Relaxed structures: TaC on BeTe(001)

The contact is strained to fit the semiconductor's face, in one or more orientations, and the learned potential PET-MAD chose the terminations. DFT then relaxed each cell, with the semiconductor's middle held.

A periodic cell with two interfaces (Be41C45Ta48Te45), relaxed in r2SCAN:
179
Lattice="4.0024 8.0047 0 -8.0047 4.0024 0 1.4699 -5.4979 39.2605" pbc="T T T"
Te -4.002 2.001 0
Te 0 2.001 0
Te -4.002 6.003 0
Te 0 6.003 0
Te -4.002 10.006 0
Be -2.001 2.001 1.415
Be -6.003 6.003 1.415
Be -2.001 6.003 1.415
Be 2.001 6.004 1.415
Be -2.001 10.006 1.415
Te -6.003 4.002 2.83
Te -2.001 4.002 2.83
Te 2.001 4.002 2.83
Te -2.001 8.005 2.83
Te 2.001 8.005 2.83
Be 0 0 4.245
Be -4.002 4.002 4.245
Be 0 4.002 4.245
Be -4.002 8.005 4.245
Be 0 8.005 4.245
Te -3.979 2.002 5.644
Te -0.009 6.002 5.637
Te -0.012 1.994 5.671
Te -4 6.004 5.662
Te -3.999 10.004 5.673
Be -1.951 9.979 7.047
Be -2.02 1.986 7.106
Be -6.01 6.016 7.067
Be -1.985 6.001 7.068
Be 1.964 6.001 7.064
Te -6.024 3.96 8.446
Te -1.953 4.004 8.515
Te 1.999 4.022 8.466
Te -1.943 7.995 8.5
Te 1.919 7.974 8.531
Be -4.018 4.461 9.604
Be -3.978 8.082 9.831
Be -0.045 -0.059 9.858
Be 0.08 3.919 10.01
Be -0.042 7.813 10.045
Te -0.112 1.858 11.17
Te -3.907 6.153 11.18
Te 4.033 6.015 11.261
Te 0.237 5.835 11.595
Te -4.392 1.371 12.18
C -0.57 -0.435 13.916
Ta -6.624 2.58 13.909
C 1.47 3.525 13.867
C -5.565 4.501 13.864
Ta 2.53 5.437 13.864
C -3.549 8.457 13.919
Ta -2.373 0.647 14.036
Ta 0.506 1.557 13.973
C -1.545 2.573 13.969
Ta -0.59 4.427 14.043
C -2.549 5.487 13.981
Ta -4.599 6.474 13.988
Ta -1.699 7.45 13.963
Ta -3.533 3.599 14.055
Ta -0.544 -0.531 16.143
C -2.529 0.516 16.134
Ta -4.58 1.485 16.138
C 0.463 1.518 16.146
C -6.55 2.511 16.088
C -3.558 3.529 16.127
C -0.535 4.52 16.139
C 2.455 5.52 16.064
C -4.555 6.519 16.144
Ta 0.485 6.552 16.116
C -1.555 7.525 16.087
Ta -3.551 8.553 16.145
Ta -1.554 2.493 16.193
Ta 1.459 3.57 16.159
Ta -5.58 4.478 16.164
Ta -2.502 5.54 16.183
Ta -2.547 0.521 18.318
C -4.55 1.512 18.35
Ta 0.478 1.523 18.347
Ta -6.541 2.532 18.311
Ta -3.569 3.524 18.329
Ta -0.536 4.523 18.333
Ta 2.436 5.519 18.322
Ta -4.567 6.494 18.336
C 0.459 6.525 18.346
Ta -1.528 7.509 18.302
C -0.547 -0.483 18.401
C -1.548 2.519 18.414
C 1.459 3.515 18.396
C -5.547 4.52 18.403
C -2.552 5.514 18.407
C -3.547 8.516 18.39
C 1.457 -1.488 20.593
C -2.546 0.517 20.61
Ta 2.434 0.519 20.646
C 0.46 1.52 20.6
C 3.456 2.52 20.591
C -3.548 3.516 20.594
Ta 1.468 3.523 20.632
C -0.54 4.522 20.574
Ta -2.551 5.521 20.648
C 2.46 5.517 20.588
C -1.547 7.519 20.581
Ta -3.523 8.517 20.639
Ta -0.551 -0.482 20.665
Ta -4.544 1.509 20.672
Ta -1.528 2.521 20.667
Ta 0.443 6.514 20.67
Ta 1.449 -1.492 22.843
Ta -2.538 0.518 22.796
Ta 0.396 1.52 22.847
Ta 3.468 2.524 22.83
Ta -3.523 3.484 22.849
Ta -0.55 4.517 22.808
Ta 2.457 5.558 22.844
Ta -1.501 7.511 22.845
C -0.537 -0.492 22.882
C 2.455 0.525 22.86
C -4.553 1.527 22.871
C -1.551 2.525 22.882
C 1.463 3.522 22.858
C 4.46 4.509 22.859
C -2.551 5.517 22.861
C 0.462 6.511 22.869
Ta -0.484 -0.541 24.966
Ta 2.451 0.605 25.001
Ta -4.605 1.573 24.956
Ta -1.506 2.595 25.004
Ta 1.479 3.537 25.029
Ta 4.466 4.431 25.002
Ta -2.569 5.495 25.025
Ta 0.42 6.444 24.988
C 1.459 -1.486 25.11
C 0.429 1.551 25.094
C 3.457 2.516 25.139
C -3.577 3.517 25.064
C -0.541 4.519 25.053
C 2.484 5.523 25.06
C -1.514 7.49 25.086
Be 1.458 -1.491 26.852
Te -2.551 0.509 26.867
Te -2.461 4.485 27.895
Te 1.402 4.527 27.901
Te -6.721 0.433 27.989
Te 1.649 0.583 27.992
Be -0.531 4.511 29.248
Be -4.372 4.507 29.342
Be 3.31 4.507 29.347
Be -4.903 0.494 29.53
Be -0.159 0.521 29.542
Te -0.564 -1.49 30.763
Te -4.503 2.502 30.759
Te -0.538 2.528 30.756
Te 3.475 2.506 30.787
Te -0.528 6.493 30.752
Be -2.549 -1.455 32.194
Be 1.47 -1.494 32.186
Be -2.52 2.466 32.195
Be 1.482 2.507 32.184
Be -2.542 6.511 32.188
Te 1.473 -3.496 33.598
Te -2.533 0.506 33.622
Te 1.467 0.51 33.598
Te -2.531 4.496 33.59
Te 1.468 4.52 33.59
Be -0.531 -3.497 35.015
Be -4.534 0.506 35.015
Be -0.531 0.506 35.015
Be 3.471 0.506 35.015
Be -0.531 4.508 35.015
Te -4.534 -1.495 36.43
Te -0.531 -1.495 36.43
Te -4.534 2.507 36.43
Te -0.531 2.507 36.43
Te 3.471 2.507 36.43
Be -2.533 -1.495 37.846
Be 1.47 -1.495 37.846
Be -2.533 2.507 37.846
Be 1.47 2.507 37.846
Be -2.532 6.509 37.846

A periodic cell with two interfaces (Be39C45Ta54Te45), relaxed in r2SCAN:
183
Lattice="4.0024 4.0024 0 -12.0071 8.0047 0 1.9782 -4.5979 39.6215" pbc="T T T"
Te 0 2.001 0
Te -8.005 6.004 0
Te -4.002 6.003 0
Te 0 6.003 0
Te -8.005 10.006 0
Be -2.001 2.001 1.415
Be 2.001 2.001 1.415
Be -6.003 6.003 1.415
Be -2.001 6.003 1.415
Be -6.003 10.006 1.415
Te -6.004 4.002 2.83
Te -2.001 4.002 2.83
Te 2.001 4.002 2.83
Te -10.006 8.005 2.83
Te -6.003 8.005 2.83
Be 0 0 4.245
Be -4.002 4.002 4.245
Be 0 4.002 4.245
Be -8.005 8.005 4.245
Be -4.002 8.005 4.245
Te -4.022 6.013 5.618
Te -0.012 6.002 5.617
Te 0.026 1.978 5.667
Te -8.029 6.015 5.662
Te -7.986 9.998 5.702
Be -2.017 2 6.987
Be -2.03 6.118 7.006
Be 2.031 1.92 7.118
Be -6.016 6.072 7.081
Be -5.978 9.867 7.199
Te -2.055 4.036 8.338
Te -6.103 4.049 8.44
Te 1.94 3.986 8.414
Te -6.002 7.933 8.557
Te -10.033 7.987 8.72
Be -4.091 4.019 9.648
Be -0.077 4.086 9.669
Be -0.145 0.074 9.833
Te -4.076 2.029 11.082
Te -0.446 2.144 11.207
Te -7.937 5.685 11.169
Te -3.741 5.984 11.232
Te -7.89 10.024 11.182
Be -9.323 7.743 11.276
Ta -10.002 6.095 13.333
Ta -0.212 0.189 13.361
Ta -2.444 2.413 13.38
Ta -1.626 5.638 13.405
Ta -6.95 6.924 13.447
Ta -3.816 7.861 13.387
Ta 2.875 1.141 13.491
Ta 0.676 3.342 13.454
Ta -4.694 4.709 13.46
C -2.902 4.239 14.518
C 0.203 5.128 14.538
C 1.532 -0.199 14.602
C -0.655 2.026 14.573
C 2.438 2.947 14.582
C -6.049 3.366 14.565
C -8.229 5.63 14.598
C -5.147 6.471 14.563
C -7.36 8.715 14.572
Ta -1.988 0.717 15.833
Ta 1.107 1.605 15.849
Ta 4.216 2.494 15.843
Ta -4.245 2.911 15.814
Ta -1.123 3.855 15.83
Ta -3.357 6.046 15.84
Ta -5.557 8.295 15.804
Ta -6.46 5.119 15.869
Ta -8.691 7.376 15.893
C -2.457 2.486 17.13
C 0.649 3.372 17.144
C -7.8 3.819 17.144
C -4.679 4.709 17.146
C -1.566 5.599 17.132
C -10.021 6.042 17.148
C -6.905 6.927 17.143
C -0.237 0.264 17.154
C 2.885 1.162 17.163
Ta -2.926 4.253 18.449
Ta -5.135 6.508 18.449
Ta 1.546 -0.187 18.477
Ta -3.777 1.145 18.456
Ta -0.695 2.046 18.468
Ta 2.428 2.909 18.457
Ta -5.988 3.353 18.452
Ta -8.254 5.598 18.475
Ta -7.343 8.706 18.465
C 0.205 -1.504 19.718
C -2.008 0.703 19.711
C 1.101 1.594 19.715
C -4.231 2.941 19.703
C -1.122 3.822 19.701
C -6.457 5.147 19.709
C -3.347 6.05 19.703
C -8.684 7.385 19.713
C -5.571 8.264 19.711
Ta -2.47 2.507 20.945
Ta -1.538 5.605 20.931
Ta -0.235 0.296 20.971
Ta 2.894 1.155 20.964
Ta 0.678 3.38 20.955
Ta -7.808 3.828 20.955
Ta -4.678 4.714 20.969
Ta -10.018 6.037 20.958
Ta -6.909 6.952 20.951
C 1.543 -0.178 22.285
C -3.782 1.157 22.264
C -0.668 2.043 22.265
C 2.437 2.926 22.286
C -6.012 3.374 22.259
C -2.894 4.279 22.258
C -8.241 5.599 22.268
C -5.128 6.484 22.254
C -7.349 8.728 22.28
Ta -1.11 3.804 23.529
Ta 0.188 -1.514 23.614
Ta -2.018 0.712 23.569
Ta 1.118 1.599 23.618
Ta -4.266 2.92 23.603
Ta -6.466 5.15 23.562
Ta -3.325 6.062 23.551
Ta -8.692 7.349 23.579
Ta -5.568 8.252 23.552
C -2.466 2.477 24.85
C 0.671 3.405 24.833
C -7.781 3.816 24.848
C -1.564 5.612 24.832
C -6.904 6.922 24.842
C 2.003 -1.979 24.852
C -0.208 0.276 24.909
C 2.885 1.16 24.901
C -4.665 4.719 24.86
Ta -0.684 2.098 25.938
Ta -2.843 4.288 25.938
Ta -5.135 6.488 25.926
Ta 4.669 0.685 25.958
Ta -3.824 1.148 25.992
Ta -8.214 5.59 25.997
Ta -1.606 -0.999 26.055
Ta 1.588 -0.21 26.071
Ta -6.027 3.406 26.078
Te 1.892 -2.302 28.278
Te -1.914 1.092 28.261
Te -5.962 5.312 28.318
Te -2.091 5.5 28.323
Te 1.995 1.399 28.381
Be -4.025 1.376 29.617
Be -8.032 5.429 29.622
Be 0.026 1.398 29.788
Be 3.95 1.413 29.8
Be -4.028 5.413 29.824
Te 4.01 -0.613 31.116
Te -8.049 3.448 31.109
Te -3.985 3.364 31.103
Te -0.033 3.422 31.109
Te -0.01 -0.594 31.19
Be -6.019 3.405 32.518
Be -2.036 -0.588 32.563
Be 2.007 -0.602 32.568
Be -2.019 3.403 32.556
Be -6.017 7.411 32.561
Te -6.03 1.411 33.944
Te -6.014 5.401 33.946
Te 1.983 -2.601 33.965
Te -2.022 1.409 33.963
Te 1.982 1.408 33.959
Be -0.023 -2.597 35.376
Be -4.025 1.406 35.376
Be -0.023 1.406 35.376
Be -8.028 5.408 35.376
Be -4.025 5.408 35.376
Te -0.023 -0.595 36.791
Te 3.979 -0.595 36.791
Te -8.028 3.407 36.791
Te -4.025 3.407 36.791
Te -0.023 3.407 36.791
Be -2.024 -0.595 38.207
Be 1.978 -0.595 38.207
Be -6.027 3.407 38.207
Be -2.024 3.407 38.207
Be -6.027 7.409 38.207
